Relaxed surfaces of Cd3SeS2 (Cmc21)

Miller indices refer to the conventional cell with roughly a = 12.6 Å, b = 7.3 Å, c = 6.8 Å. A slab's termination, or an adsorbate's site, needn't be the most stable one. Unless it was free, the lattice is the bulk crystal's, which may come from another functional.

A (110) slab (12 Cd, 8 S and 4 Se atoms), relaxed in r2SCAN+rVV10:
24
Lattice="6.8348 0 0 0 7.2762 0 0 0 24.884" pbc="T T F"
Se 6.006 5.001 6.98
S 2.573 2.314 7.062
Cd 0.253 2.789 7.707
Cd 3.621 4.435 7.732
Cd 3.383 1.144 9.122
Cd 6.794 6.099 9.224
S 5.937 1.226 9.298
S 2.524 6.039 9.334
Se 2.502 2.43 11.305
S 5.928 4.89 11.324
Cd 6.679 2.457 11.405
Cd 3.381 4.928 11.467
Cd 6.798 5.992 13.417
Cd 3.262 1.187 13.479
Se 5.919 1.213 13.579
S 2.511 6.03 13.56
S 2.519 2.417 15.586
S 5.942 4.88 15.55
Cd 3.376 4.82 15.66
Cd 6.8 2.499 15.762
Cd 3.67 0.854 17.177
Cd 0.204 6.484 17.152
S 5.99 1.329 17.822
Se 2.589 5.918 17.904

A (100) slab (12 Cd, 8 S and 4 Se atoms), relaxed in r2SCAN+rVV10 with the first 8 atoms held:
24
Lattice="6.8348 0 0 0 7.2745 0 0 0 24.8611" pbc="T T F"
Cd 3.452 2.46 11.327
Cd 0.034 4.815 11.327
S 5.99 2.439 11.369
S 2.572 4.836 11.369
Se 2.567 1.235 13.492
Cd 6.757 1.289 13.492
Cd 3.34 5.986 13.492
Se 5.985 6.04 13.492
Se 6.056 2.238 6.99
Se 2.639 5.037 6.99
Cd 3.642 2.776 7.67
Cd 0.224 4.498 7.67
S 2.556 1.217 9.312
Cd 6.819 1.198 9.277
Cd 3.401 6.077 9.277
S 5.974 6.058 9.312
S 5.984 2.421 15.625
S 2.566 4.854 15.625
Cd 3.419 2.457 15.711
Cd 0.002 4.818 15.711
Cd 0.308 0.803 17.169
Cd 3.726 6.471 17.169
S 2.625 1.3 17.792
S 6.042 5.975 17.792

A (310) slab (18 Cd, 12 S and 6 Se atoms), relaxed in r2SCAN+rVV10:
36
Lattice="6.8348 0 0 0 12.6008 0 0 0 22.9452" pbc="T T F"
Se 2.654 10.521 6.894
S 2.616 6.289 7.006
S 2.598 2.091 7.059
Cd 0.35 6.226 7.838
Cd 0.306 10.569 7.816
Cd 0.343 2.103 7.93
Cd 3.352 4.201 8.175
Cd 3.343 0.031 8.289
Cd 3.214 8.369 8.278
S 5.923 0.026 8.55
S 5.913 4.185 8.511
Se 5.9 8.386 8.523
Se 2.459 4.227 10.732
S 2.473 12.566 10.739
S 2.48 8.416 10.767
Cd 6.642 4.264 10.982
Cd 6.777 8.404 11.046
Cd 6.763 12.534 10.98
Cd 3.36 10.5 11.899
Cd 3.224 2.039 11.963
Cd 3.345 6.37 11.965
Se 5.876 2.076 12.213
S 5.891 6.338 12.206
S 5.897 10.488 12.178
S 2.496 2.118 14.434
S 2.506 6.277 14.396
Se 2.483 10.518 14.422
Cd 6.76 6.273 14.656
Cd 6.631 10.535 14.668
Cd 6.769 2.103 14.77
Cd 3.761 4.2 15.015
Cd 3.768 0.078 15.107
Cd 3.724 8.335 15.13
S 6.033 0.014 15.939
S 6.015 4.212 15.886
Se 6.072 8.383 16.051

A (010) slab (18 Cd, 12 S and 6 Se atoms), relaxed in r2SCAN+rVV10:
36
Lattice="6.8348 0 0 0 12.6038 0 0 0 22.937" pbc="T T F"
Se 6.048 0 6.94
S 6.034 4.167 7.005
S 6.034 8.436 7.005
Cd 3.767 4.134 7.833
Cd 3.767 8.47 7.833
Cd 3.714 0 7.908
Cd 6.641 6.302 8.155
Cd 6.759 2.131 8.289
Cd 6.759 10.473 8.289
S 2.505 2.101 8.548
Se 2.476 6.302 8.478
S 2.505 10.503 8.548
S 5.892 2.111 10.738
S 5.892 10.492 10.738
Se 5.885 6.302 10.752
Cd 3.348 2.16 10.979
Cd 3.243 6.302 11.041
Cd 3.348 10.443 10.979
Cd 6.66 0 11.896
Cd 6.765 4.141 11.958
Cd 6.765 8.462 11.958
Se 2.468 0 12.185
S 2.475 4.19 12.199
S 2.475 8.413 12.199
S 5.922 4.201 14.389
S 5.922 8.403 14.389
Se 5.893 0 14.459
Cd 3.342 4.171 14.648
Cd 3.342 8.433 14.648
Cd 3.224 0 14.782
Cd 0.297 6.302 15.029
Cd 0.349 2.168 15.104
Cd 0.349 10.435 15.104
S 2.616 2.135 15.932
S 2.616 10.469 15.932
Se 2.63 6.302 15.997
